Relaxed point defects in KCu2S3 (P21/c)

Each is one defect in a periodic cell, named by the atoms that it adds and removes. Nearby atoms may have rearranged, and its site needn't be the most stable one. Unless it was free, the lattice is the bulk crystal's, which may come from another functional.

One Cu vacancy (Cu31K16S48), relaxed in r2SCAN:
95
Lattice="7.0486 -11.1655 0.0968 0 22.331 0 -9.4249 11.1655 13.8377" pbc="T T T"
S 0.22 1.135 0.09
S 0.172 6.638 0.072
S 0.246 12.225 0.121
S 0.188 17.794 0.093
S 4.087 -2.912 1.813
S 4.085 2.63 1.757
S 4.074 8.226 1.772
Cu -1.221 12.516 1.823
Cu 5.737 -7.083 1.859
Cu 5.815 -4.216 1.905
Cu 5.771 -1.521 1.873
Cu 5.761 4.033 1.856
Cu 5.804 6.921 1.921
Cu 5.772 9.607 1.883
S 4.143 13.797 1.877
K 2.281 -0.19 2.037
K 2.363 5.394 1.967
K 2.498 11.059 2.019
K 2.373 16.499 1.997
S -0.553 5.471 3.312
S -0.542 11.039 3.332
S -0.595 16.588 3.328
S -0.569 22.008 3.433
S 2.936 2.636 3.622
S 2.922 8.21 3.646
S 2.975 -2.939 3.705
S 3.077 13.807 3.735
K -0.129 2.52 4.656
K -0.004 8.22 4.961
K 0.071 13.79 4.977
Cu -3.377 4.171 5.132
Cu -3.419 9.74 5.094
Cu -3.394 12.423 5.098
Cu -3.431 17.983 5.122
K 0.052 19.298 5.06
Cu 3.543 4.14 5.157
S -1.645 5.469 5.217
Cu -3.357 6.828 5.161
Cu 3.56 9.682 5.175
S -1.696 11.058 5.204
S -1.758 16.579 5.206
Cu -3.359 23.498 5.198
S -1.694 22.057 5.253
S 1.965 3.8 6.751
S 2.243 -1.743 6.95
S 2.135 9.413 6.904
S -4.575 12.898 6.928
S 2.233 15.007 6.929
S -4.474 7.31 7.047
S -4.566 18.465 6.997
S -4.553 24.046 7.009
S -0.626 0.099 8.705
Cu 1.02 4.328 8.708
S -0.665 5.726 8.703
S -0.649 11.325 8.717
S -0.611 16.901 8.702
Cu 1.076 -1.266 8.799
Cu 1.101 1.413 8.801
Cu -5.922 7.028 8.767
Cu 1.076 7.011 8.842
Cu 1.027 9.924 8.778
K -2.389 14.162 8.824
Cu 1.068 15.506 8.784
Cu -5.954 23.773 8.754
K -2.326 2.938 8.898
K -2.374 19.726 8.883
K -2.336 8.559 8.954
S -5.292 14.108 10.169
S -5.309 19.685 10.233
S -5.29 8.519 10.288
S -5.289 25.269 10.251
S -1.753 0.131 10.579
S -1.779 5.713 10.595
S -1.787 11.332 10.597
S -1.777 16.9 10.571
K -4.721 16.919 11.9
K -4.707 5.761 11.965
K -4.711 11.361 11.956
Cu -8.162 15.371 11.988
Cu -8.117 18.291 12.044
Cu -8.167 20.995 11.991
K -4.682 22.563 11.961
Cu -8.135 29.458 12.049
Cu -8.198 9.828 12.056
Cu -8.076 12.653 12.082
S -6.421 14.078 12.062
Cu -1.122 15.408 12.073
S -6.442 19.688 12.115
Cu -8.115 23.887 12.056
S -6.433 25.282 12.128
S -6.459 8.523 12.151
S -2.504 4.514 13.843
S -2.514 10.123 13.845
S -2.551 15.687 13.811
S -2.556 21.373 13.883
